Relaxed surfaces of SeGe7 (P2/m)

Miller indices refer to the conventional cell with roughly a = 7.9 Å, b = 4.0 Å, c = 24.5 Å, beta = 94.6°. A slab's termination, or an adsorbate's site, needn't be the most stable one. Unless it was free, the lattice is the bulk crystal's, which may come from another functional.

A (001) slab (56 Ge and 8 Se atoms), relaxed in r2SCAN with the first 44 atoms held:
64
Lattice="7.9068 0 0 0 8.077 0 0 0 36.9058" pbc="T T F"
Ge 1.977 0 11.234
Ge 1.977 4.039 11.234
Ge 5.927 0 11.291
Ge 5.927 4.039 11.291
Ge 1.977 2.019 12.652
Ge 5.926 2.019 12.69
Ge 1.977 6.058 12.652
Ge 5.926 6.058 12.69
Ge 0.006 2.019 14.103
Ge 3.943 2.019 14.112
Ge 0.006 6.058 14.103
Ge 3.943 6.058 14.112
Ge 0.005 0 15.509
Ge 3.945 0 15.522
Ge 0.005 4.039 15.509
Ge 3.945 4.039 15.522
Ge 5.935 0 16.946
Ge 5.935 4.039 16.946
Ge 1.968 0 16.959
Ge 1.968 4.039 16.959
Ge 1.967 2.019 18.365
Ge 5.937 2.019 18.356
Ge 1.967 6.058 18.365
Ge 5.937 6.058 18.356
Ge 3.954 2.019 19.778
Ge 7.903 2.019 19.816
Ge 3.954 6.058 19.778
Ge 7.903 6.058 19.816
Ge 3.954 0 21.177
Ge 7.903 0 21.235
Ge 3.954 4.039 21.177
Ge 7.903 4.039 21.235
Ge 2.003 0 22.64
Ge 5.901 0 22.644
Ge 2.003 4.039 22.64
Ge 5.901 4.039 22.644
Ge 2.042 2.019 24.046
Ge 5.862 2.019 24.049
Ge 2.042 6.058 24.046
Ge 5.862 6.058 24.049
Se 3.951 2.019 25.519
Ge 7.906 2.019 25.476
Se 3.951 6.058 25.519
Ge 7.906 6.058 25.476
Ge 1.974 5.519 6.718
Se 5.931 2.119 6.981
Se 5.93 6.072 6.983
Ge 1.976 3.083 7.432
Ge 0.021 6 8.335
Ge 3.929 6.001 8.332
Ge 4.023 2.052 8.434
Ge 7.836 2.052 8.437
Ge 3.952 8.038 9.779
Ge 7.905 8.038 9.782
Ge 3.995 4.075 9.862
Ge 7.862 4.075 9.867
Ge 0 0.02 26.887
Ge 0.007 4.033 26.868
Se 1.803 0.109 28.418
Se 6.125 0.159 28.44
Se 1.798 4.283 28.41
Se 6.132 4.335 28.412
Ge 0.027 5.408 29.576
Ge 0.019 0.107 30.102

A (001) slab (56 Ge and 8 Se atoms), relaxed in r2SCAN:
64
Lattice="8.077 0 0 4.0385 7.9068 0 0 0 38.2596" pbc="T T F"
Se 8.077 1.473 6.708
Se 8.077 6.43 6.709
Ge 8.077 0.314 8.526
Ge 8.077 7.591 8.526
Se 6.073 3.95 9.865
Se 10.081 3.95 9.865
Ge 6.058 7.906 9.872
Ge 10.096 7.906 9.872
Ge 2.028 2.043 11.328
Ge 6.049 2.043 11.328
Ge 6.049 5.86 11.324
Ge 10.105 5.86 11.324
Ge 4.039 2.001 12.739
Ge 8.077 1.996 12.721
Ge 4.039 5.902 12.735
Ge 8.077 5.907 12.717
Ge 0 0 14.138
Ge 8.077 7.9 14.138
Ge 4.039 3.953 14.198
Ge 8.077 3.953 14.18
Ge 6.062 3.954 15.588
Ge 10.092 3.954 15.588
Ge 6.058 7.903 15.553
Ge 10.096 7.903 15.553
Ge 2.019 1.967 17.002
Ge 6.058 1.967 17.002
Ge 6.058 5.937 17.011
Ge 10.096 5.937 17.011
Ge 4.039 1.969 18.405
Ge 8.077 1.969 18.406
Ge 4.039 5.934 18.418
Ge 8.077 5.936 18.418
Ge 4.039 3.945 19.841
Ge 8.077 3.946 19.842
Ge 4.039 0.005 19.855
Ge 8.077 0.005 19.854
Ge 2.019 3.943 21.249
Ge 6.058 3.943 21.249
Ge 2.019 0.007 21.258
Ge 6.058 0.007 21.258
Ge 2.019 1.977 22.707
Ge 6.058 1.977 22.707
Ge 6.053 5.926 22.671
Ge 10.101 5.926 22.671
Ge 4.039 1.98 24.121
Ge 8.077 1.974 24.122
Ge 4.039 5.927 24.079
Ge 8.077 5.927 24.061
Ge 4.039 3.973 25.542
Ge 8.077 3.978 25.524
Ge 4.039 7.884 25.539
Ge 8.077 7.879 25.52
Ge 6.066 4.02 26.935
Ge 10.088 4.02 26.935
Ge 6.067 7.837 26.932
Ge 10.088 7.837 26.932
Ge 2.019 1.974 28.387
Ge 6.058 1.974 28.387
Se 6.042 5.93 28.395
Se 10.112 5.93 28.395
Ge 8.077 1.659 29.733
Ge 4.039 2.289 29.733
Se 8.077 0.5 31.552
Se 4.039 3.45 31.551

A (101) slab (56 Ge and 8 Se atoms), relaxed in r2SCAN with the first 24 atoms held:
64
Lattice="4.0385 0 0 0 26.2868 0 0 0 28.299" pbc="T T F"
Ge 0 8.192 11.43
Ge 2.019 23.564 11.591
Ge 0 12.858 11.676
Se 0 0.683 12.171
Ge 2.019 11.552 12.207
Ge 2.019 16.236 12.44
Ge 0 14.932 12.967
Se 2.019 4.168 13.059
Ge 0 19.635 13.187
Ge 2.019 18.321 13.721
Ge 0 7.565 13.785
Ge 2.019 23.011 14.022
Ge 2.019 6.248 14.277
Ge 0 21.694 14.514
Ge 2.019 10.938 14.578
Ge 0 9.623 15.112
Se 2.019 25.091 15.24
Ge 0 14.326 15.332
Ge 2.019 13.023 15.859
Se 0 2.288 16.128
Ge 2.019 17.707 16.092
Ge 0 16.401 16.623
Ge 2.019 5.694 16.708
Ge 0 21.067 16.869
Ge 2.019 7.487 6.81
Ge 2.019 4.382 7.064
Ge 0 19.528 7.261
Ge 0 6.073 7.764
Se 2.019 21.108 7.902
Ge 2.019 9.655 8.347
Ge 2.019 14.693 8.449
Ge 0 11.082 8.489
Se 0 25.743 8.808
Ge 0 13.453 9.232
Ge 2.019 2.964 9.278
Ge 0 18.097 9.399
Ge 0 1.602 9.913
Ge 2.019 16.724 9.934
Ge 0 6.122 10.193
Ge 2.019 21.347 10.366
Ge 2.019 4.877 10.815
Ge 0 20.053 10.85
Ge 2.019 9.495 10.881
Ge 0 24.9 11.026
Ge 0 4.358 17.273
Ge 0 9.205 17.449
Ge 2.019 19.764 17.418
Ge 2.019 24.382 17.484
Ge 2.019 7.912 17.933
Ge 0 23.137 18.106
Ge 0 1.37 18.386
Ge 2.019 12.534 18.365
Ge 0 11.162 18.9
Ge 2.019 0.008 19.021
Ge 0 15.806 19.067
Se 0 3.515 19.491
Ge 2.019 14.566 19.85
Ge 0 18.177 19.81
Ge 2.019 19.604 19.952
Se 2.019 8.15 20.397
Ge 0 23.186 20.535
Ge 0 9.731 21.038
Ge 2.019 24.877 21.235
Ge 2.019 21.772 21.489

A (10-1) slab (112 Ge and 16 Se atoms), relaxed in r2SCAN with the first 54 atoms held:
128
Lattice="8.077 0 0 0 25.0716 0 0 0 29.2227" pbc="T T F"
Ge 0 21.702 11.208
Ge 4.039 21.702 11.208
Ge 0 24.698 11.938
Ge 4.039 24.698 11.938
Ge 2.019 8.367 12.04
Ge 6.058 8.367 12.04
Ge 0 17.119 12.157
Ge 4.039 17.119 12.157
Ge 2.019 0.984 12.268
Ge 6.058 0.984 12.268
Ge 0 9.737 12.372
Ge 4.039 9.737 12.372
Ge 2.019 18.475 12.527
Ge 6.058 18.475 12.527
Ge 0 5.105 13.269
Ge 4.039 5.105 13.269
Se 0 22.77 13.34
Se 4.039 22.77 13.34
Ge 2.019 13.874 13.37
Ge 6.058 13.874 13.37
Ge 2.019 6.483 13.604
Ge 6.058 6.483 13.604
Ge 0 15.234 13.702
Ge 4.039 15.234 13.702
Ge 2.019 1.889 14.59
Ge 6.058 1.889 14.59
Ge 0 10.666 14.632
Ge 4.039 10.666 14.632
Se 2.019 19.451 14.732
Se 6.058 19.451 14.732
Ge 0 3.264 14.886
Ge 4.039 3.264 14.886
Ge 2.019 12.031 14.966
Ge 6.058 12.031 14.966
Ge 2.019 7.426 15.862
Ge 6.058 7.426 15.862
Ge 0 16.193 15.943
Ge 4.039 16.193 15.943
Se 2.019 0.007 16.097
Se 6.058 0.007 16.097
Ge 0 8.792 16.197
Ge 4.039 8.792 16.197
Ge 2.019 17.569 16.238
Ge 6.058 17.569 16.238
Ge 0 4.224 17.127
Ge 4.039 4.224 17.127
Ge 2.019 12.975 17.224
Ge 6.058 12.975 17.224
Ge 2.019 5.584 17.459
Ge 6.058 5.584 17.459
Se 0 21.76 17.488
Se 4.039 21.76 17.488
Ge 0 14.353 17.56
Ge 4.039 14.353 17.56
Ge 0.005 12.416 6.604
Ge 4.027 12.392 6.565
Se 1.169 20.682 6.806
Ge 4.042 4.309 7.384
Ge 8.076 4.308 7.386
Se 7.051 21.284 7.452
Ge 2.032 13.367 7.616
Ge 6.038 13.364 7.601
Ge 6.064 9.051 7.737
Ge 4.058 17.944 7.728
Se 2.021 2.849 8.262
Se 6.059 2.848 8.263
Ge 4.18 10.597 8.355
Ge 7.942 10.601 8.366
Ge 2.022 9.441 8.467
Ge 2.079 19.324 8.582
Ge 6.051 19.361 8.574
Ge 0.011 18.093 8.844
Ge 4.088 6.013 9.31
Ge 8.031 6.011 9.312
Ge 2.119 14.866 9.513
Ge 5.945 14.857 9.507
Ge 2.021 7.338 9.715
Ge 6.06 7.491 9.679
Ge 4.04 16.423 9.774
Se 4.016 23.628 9.807
Se 8.025 23.636 9.821
Ge 8.065 15.996 9.943
Ge 2.022 2.973 10.732
Ge 6.057 2.974 10.737
Ge 4.022 11.519 10.699
Ge 0.011 11.556 10.696
Ge 2.015 20.33 10.868
Ge 6.069 20.306 10.885
Ge 0.002 4.308 11.035
Ge 4.04 4.312 11.034
Ge 2.041 12.933 11.08
Ge 6.031 12.92 11.071
Ge 2.019 1.032 18.215
Ge 6.057 1.035 18.214
Ge 0 9.659 18.512
Ge 4.038 9.658 18.512
Ge 0 2.347 18.645
Ge 4.037 2.348 18.645
Ge 6.058 18.388 18.593
Ge 2.02 18.539 18.552
Ge 2.02 11.077 18.879
Ge 6.058 11.069 18.883
Ge 4.1 19.872 18.899
Ge 8.017 19.873 18.899
Ge -0.001 22.995 19.587
Ge 4.037 22.995 19.587
Ge 0 7.494 19.702
Ge 4.04 7.491 19.698
Ge 2.02 16.403 19.705
Ge 4.196 15.337 19.893
Ge 7.919 15.338 19.892
Ge 2.02 6.114 19.951
Ge 6.059 6.112 19.955
Ge 2.018 24.433 20.014
Ge 6.056 24.434 20.011
Ge 6.058 16.874 20.585
Ge 0.002 13.091 20.821
Ge 4.038 13.088 20.821
Se 4.053 21.023 20.976
Se 8.062 21.023 20.977
Ge 0 2.664 21.055
Ge 4.041 2.665 21.056
Ge 6.059 11.746 21.307
Ge 2.019 11.752 21.313
Ge 2.02 4.198 21.8
Ge 6.059 4.201 21.804
Ge 2.021 1.094 21.988
Ge 6.059 1.092 21.986

A (100) slab (112 Ge and 16 Se atoms), relaxed in r2SCAN:
128
Lattice="8.077 0 0 0 24.4392 0 0 0 29.1887" pbc="T T F"
Ge 0.013 17.055 6.801
Ge 4.035 17.145 6.852
Se 5.306 20.827 6.903
Ge 4.035 11.399 7.32
Ge 8.074 11.395 7.308
Se 3.032 21.403 7.309
Ge 2.037 15.982 7.734
Ge 6.053 15.987 7.706
Ge 2.017 3.737 8.148
Ge 6.057 3.733 8.157
Ge 2.014 10.282 8.192
Ge 6.056 10.281 8.188
Ge 4.035 5.032 8.782
Ge 8.074 5.033 8.785
Ge 0.04 18.544 8.827
Ge 2.186 19.88 9.002
Ge 5.985 19.859 8.989
Se 8.058 24.332 8.953
Se 3.995 24.387 8.977
Ge 4.073 18.309 9.103
Ge 4.04 12.784 9.439
Ge 8.068 12.781 9.426
Ge 2.015 14.192 9.362
Ge 6.055 14.213 9.359
Ge 2.013 8.515 9.86
Ge 6.057 8.517 9.86
Ge 4.036 7.128 10.012
Ge 8.072 7.122 10.037
Ge 2.031 2.931 10.536
Ge 6.09 2.932 10.547
Ge 0.021 1.487 10.727
Ge 4.062 1.529 10.75
Ge 8.058 22.842 10.81
Ge 4.001 22.887 10.817
Ge 2.012 21.44 10.902
Ge 6.014 21.466 10.865
Ge 0.007 17.31 11.043
Ge 4.03 17.154 11.222
Ge 1.981 15.805 11.258
Ge 6.093 15.819 11.258
Ge 4.035 11.57 11.579
Ge 8.07 11.573 11.574
Ge 2.012 10.171 11.725
Ge 6.054 10.169 11.727
Ge 4.041 5.942 12.19
Ge 0 5.958 12.225
Ge 6.067 4.549 12.398
Ge 2.013 4.552 12.381
Se 4.048 0.035 12.602
Se 0.008 24.436 12.585
Ge 8.066 18.779 13.019
Ge 2.004 20.188 13.01
Ge 6.043 20.186 12.973
Ge 4.025 18.775 13.064
Ge 2 14.527 13.372
Ge 6.071 14.531 13.369
Ge 4.037 13.136 13.477
Ge 8.072 13.122 13.487
Ge 2.012 8.975 13.881
Ge 6.052 8.975 13.881
Ge 4.033 7.586 13.998
Ge 8.069 7.594 14.039
Se 2.02 3.242 14.383
Se 6.052 3.247 14.411
Se 2.02 21.83 14.746
Se 6.052 21.825 14.719
Ge 4.033 17.486 15.131
Ge 8.069 17.478 15.09
Ge 2.012 16.097 15.248
Ge 6.052 16.097 15.248
Ge 8.072 11.95 15.642
Ge 4.037 11.937 15.652
Ge 2 10.546 15.758
Ge 6.071 10.541 15.761
Ge 2.004 4.884 16.119
Ge 4.025 6.297 16.065
Ge 8.066 6.294 16.11
Ge 6.043 4.886 16.156
Se 0.008 0.636 16.544
Se 4.048 0.598 16.527
Ge 2.013 20.52 16.748
Ge 6.067 20.523 16.731
Ge 0 19.114 16.904
Ge 4.041 19.131 16.939
Ge 2.012 14.901 17.404
Ge 6.054 14.903 17.402
Ge 4.035 13.502 17.55
Ge 8.07 13.499 17.556
Ge 4.03 7.918 17.907
Ge 1.981 9.267 17.871
Ge 6.093 9.254 17.871
Ge 0.007 7.763 18.086
Ge 2.012 3.632 18.227
Ge 4.001 2.185 18.312
Ge 8.058 2.231 18.319
Ge 6.014 3.607 18.264
Ge 4.062 23.543 18.379
Ge 0.021 23.585 18.402
Ge 2.031 22.142 18.593
Ge 6.09 22.141 18.582
Ge 4.036 17.945 19.117
Ge 8.072 17.95 19.093
Ge 2.013 16.557 19.269
Ge 6.057 16.555 19.27
Ge 4.04 12.289 19.69
Ge 8.068 12.291 19.703
Ge 2.015 10.88 19.767
Ge 6.055 10.86 19.77
Ge 4.073 6.764 20.026
Ge 2.186 5.193 20.127
Ge 5.985 5.214 20.14
Se 3.995 0.685 20.152
Se 8.058 0.741 20.176
Ge 0.04 6.529 20.302
Ge 4.035 20.04 20.347
Ge 8.074 20.039 20.344
Ge 2.014 14.791 20.937
Ge 6.056 14.792 20.941
Ge 2.017 21.336 20.982
Ge 6.057 21.339 20.972
Ge 2.037 9.091 21.395
Ge 6.053 9.085 21.424
Se 3.032 3.669 21.82
Ge 4.035 13.673 21.809
Ge 8.074 13.677 21.821
Se 5.306 4.246 22.226
Ge 4.035 7.928 22.278
Ge 0.013 8.017 22.328
